Relaxed surfaces of Zr4GaN2 (P63/mmc)

Miller indices refer to the conventional cell with roughly a = 3.3 Å, c = 24.0 Å. A slab's termination, or an adsorbate's site, needn't be the most stable one. Unless it was free, the lattice is the bulk crystal's, which may come from another functional.

A (0001) slab with N added as an adsorbate (6 Ga, 13 N and 24 Zr atoms), relaxed in RPBE with the first 33 atoms held:
43
Lattice="0 5.728 0 -4.9606 2.864 0 0 0 36.909" pbc="T T F"
Zr -3.307 1.909 6.271
Zr 0 1.909 6.271
Zr -1.654 4.773 6.271
N 0 0 7.518
N -1.654 2.864 7.518
N -3.307 5.728 7.518
Zr -1.654 0.955 8.757
Zr -3.307 3.819 8.757
Zr 0 3.819 8.757
Ga -3.307 1.909 11.037
Ga 0 1.909 11.037
Ga -1.654 4.773 11.037
Zr -1.654 0.955 13.3
Zr -3.307 3.819 13.3
Zr 0 3.819 13.3
N 0 0 14.559
N -1.654 2.864 14.559
N -3.307 5.728 14.559
Zr -3.307 1.909 15.837
Zr 0 1.909 15.837
Zr -1.654 4.773 15.837
Zr -1.654 0.955 18.572
Zr -3.307 3.819 18.572
Zr 0 3.819 18.572
N 0 0 19.851
N -1.654 2.864 19.851
N -3.307 5.728 19.851
Zr -3.307 1.909 21.109
Zr 0 1.909 21.109
Zr -1.654 4.773 21.109
Ga -1.654 0.955 23.372
Ga -3.307 3.819 23.372
Ga 0 3.819 23.372
Zr -3.307 1.909 25.585
Zr 0 1.909 25.661
Zr -1.653 4.773 25.661
N -4.931 2.847 26.911
N -1.682 2.847 26.911
N -3.307 5.761 26.911
Zr -1.766 1.02 28.221
Zr -3.307 3.688 28.22
Zr -4.848 6.748 28.22
N -3.307 1.909 29.304

A (10-10) slab (6 Ga, 12 N and 24 Zr atoms), relaxed in RPBE:
42
Lattice="3.3071 0 0 0 24.6555 0 0 0 27.4107" pbc="T T F"
Ga 1.654 6.164 7.822
Zr 0 3.882 8.603
Zr 0 8.445 8.603
N 1.654 2.576 9.324
N 1.654 9.752 9.324
Zr 0 1.448 10.391
Ga 0 6.164 10.401
Zr 0 10.88 10.391
Zr 1.654 3.937 11.314
Zr 1.654 8.391 11.314
Zr 1.654 13.713 11.479
Zr 1.654 23.27 11.479
N 0 2.65 12.29
N 0 9.678 12.29
N 0 14.958 12.271
N 0 22.025 12.271
Zr 1.654 1.299 13.171
Zr 1.654 11.029 13.171
Ga 1.654 6.164 13.279
Zr 1.654 16.175 13.276
Zr 1.654 20.808 13.276
Zr 0 3.848 14.135
Zr 0 8.48 14.135
Ga 0 18.492 14.132
Zr 0 13.627 14.24
Zr 0 23.356 14.24
N 1.654 2.63 15.139
N 1.654 9.698 15.139
N 1.654 14.977 15.12
N 1.654 22.006 15.12
Zr 0 1.386 15.932
Zr 0 10.942 15.932
Zr 0 16.265 16.096
Zr 0 20.719 16.096
Zr 1.654 13.776 17.02
Ga 1.654 18.492 17.01
Zr 1.654 23.208 17.02
N 0 14.904 18.087
N 0 22.079 18.087
Zr 1.654 16.21 18.807
Zr 1.654 20.773 18.807
Ga 0 18.492 19.588

A (10-10) slab with N added as an adsorbate (12 Ga, 25 N and 48 Zr atoms), relaxed in RPBE with the first 68 atoms held:
85
Lattice="6.6141 0 0 0 24.6555 0 0 0 27.4107" pbc="T T F"
Ga 1.654 6.164 6.572
Ga 4.961 6.164 6.572
Zr 0 3.882 7.353
Zr 3.307 3.882 7.353
Zr 0 8.445 7.353
Zr 3.307 8.445 7.353
N 1.654 2.576 8.074
N 4.961 2.576 8.074
N 1.654 9.752 8.074
N 4.961 9.752 8.074
Zr 0 1.448 9.141
Zr 3.307 1.448 9.141
Zr 0 10.88 9.141
Zr 3.307 10.88 9.141
Ga 0 6.164 9.151
Ga 3.307 6.164 9.151
Zr 1.654 3.937 10.064
Zr 4.961 3.937 10.064
Zr 1.654 8.391 10.064
Zr 4.961 8.391 10.064
Zr 1.654 13.713 10.229
Zr 4.961 13.713 10.229
Zr 1.654 23.27 10.229
Zr 4.961 23.27 10.229
N 0 2.65 11.04
N 3.307 2.65 11.04
N 0 9.678 11.04
N 3.307 9.678 11.04
N 0 14.958 11.021
N 3.307 14.958 11.021
N 0 22.025 11.021
N 3.307 22.025 11.021
Zr 1.654 1.299 11.921
Zr 4.961 1.299 11.921
Zr 1.654 11.029 11.921
Zr 4.961 11.029 11.921
Ga 1.654 6.164 12.029
Ga 4.961 6.164 12.029
Zr 1.654 16.175 12.026
Zr 4.961 16.175 12.026
Zr 1.654 20.808 12.026
Zr 4.961 20.808 12.026
Zr 0 3.848 12.885
Zr 3.307 3.848 12.885
Zr 0 8.48 12.885
Zr 3.307 8.48 12.885
Ga 0 18.492 12.882
Ga 3.307 18.492 12.882
Zr 0 13.627 12.99
Zr 3.307 13.627 12.99
Zr 0 23.356 12.99
Zr 3.307 23.356 12.99
N 1.654 2.63 13.889
N 4.961 2.63 13.889
N 1.654 9.698 13.889
N 4.961 9.698 13.889
N 1.654 14.977 13.87
N 4.961 14.977 13.87
N 1.654 22.006 13.87
N 4.961 22.006 13.87
Zr 0 1.386 14.682
Zr 3.307 1.386 14.682
Zr 0 10.942 14.682
Zr 3.307 10.942 14.682
Zr 0 16.265 14.846
Zr 3.307 16.265 14.846
Zr 0 20.719 14.846
Zr 3.307 20.719 14.846
Zr 4.961 23.153 15.741
Zr 1.654 13.772 15.767
Zr 4.961 13.775 15.767
Ga 1.654 18.49 15.75
Ga 4.961 18.495 15.77
Zr 1.653 23.366 15.812
N 1.654 0.702 15.933
N 0 14.904 16.837
N 3.307 14.904 16.837
N 0.006 22.039 16.821
N 3.301 22.039 16.821
Zr 1.654 16.199 17.555
Zr 4.961 16.205 17.56
Zr 4.961 20.749 17.577
Zr 1.653 20.778 17.553
Ga 0.003 18.486 18.325
Ga 3.304 18.485 18.326

A (10-10) slab with N added as an adsorbate (12 Ga, 25 N and 48 Zr atoms), relaxed in RPBE with the first 68 atoms held:
85
Lattice="6.6141 0 0 0 24.6555 0 0 0 27.4107" pbc="T T F"
Ga 1.654 6.164 6.572
Ga 4.961 6.164 6.572
Zr 0 3.882 7.353
Zr 3.307 3.882 7.353
Zr 0 8.445 7.353
Zr 3.307 8.445 7.353
N 1.654 2.576 8.074
N 4.961 2.576 8.074
N 1.654 9.752 8.074
N 4.961 9.752 8.074
Zr 0 1.448 9.141
Zr 3.307 1.448 9.141
Zr 0 10.88 9.141
Zr 3.307 10.88 9.141
Ga 0 6.164 9.151
Ga 3.307 6.164 9.151
Zr 1.654 3.937 10.064
Zr 4.961 3.937 10.064
Zr 1.654 8.391 10.064
Zr 4.961 8.391 10.064
Zr 1.654 13.713 10.229
Zr 4.961 13.713 10.229
Zr 1.654 23.27 10.229
Zr 4.961 23.27 10.229
N 0 2.65 11.04
N 3.307 2.65 11.04
N 0 9.678 11.04
N 3.307 9.678 11.04
N 0 14.958 11.021
N 3.307 14.958 11.021
N 0 22.025 11.021
N 3.307 22.025 11.021
Zr 1.654 1.299 11.921
Zr 4.961 1.299 11.921
Zr 1.654 11.029 11.921
Zr 4.961 11.029 11.921
Ga 1.654 6.164 12.029
Ga 4.961 6.164 12.029
Zr 1.654 16.175 12.026
Zr 4.961 16.175 12.026
Zr 1.654 20.808 12.026
Zr 4.961 20.808 12.026
Zr 0 3.848 12.885
Zr 3.307 3.848 12.885
Zr 0 8.48 12.885
Zr 3.307 8.48 12.885
Ga 0 18.492 12.882
Ga 3.307 18.492 12.882
Zr 0 13.627 12.99
Zr 3.307 13.627 12.99
Zr 0 23.356 12.99
Zr 3.307 23.356 12.99
N 1.654 2.63 13.889
N 4.961 2.63 13.889
N 1.654 9.698 13.889
N 4.961 9.698 13.889
N 1.654 14.977 13.87
N 4.961 14.977 13.87
N 1.654 22.006 13.87
N 4.961 22.006 13.87
Zr 0 1.386 14.682
Zr 3.307 1.386 14.682
Zr 0 10.942 14.682
Zr 3.307 10.942 14.682
Zr 0 16.265 14.846
Zr 3.307 16.265 14.846
Zr 0 20.719 14.846
Zr 3.307 20.719 14.846
Ga 1.66 18.474 15.741
Ga 4.954 18.474 15.741
Zr 1.653 13.764 15.761
Zr 4.961 13.764 15.761
Zr 1.64 23.156 15.822
Zr 4.975 23.156 15.822
N 0 24.474 15.902
N 0 14.879 16.834
N 3.307 14.89 16.826
N 0 21.818 16.905
N 3.307 21.966 16.894
Zr 1.649 16.181 17.553
Zr 4.965 16.181 17.553
Zr 1.664 20.662 17.592
Zr 4.951 20.662 17.592
Ga 0 18.413 18.41
Ga 3.307 18.403 18.396
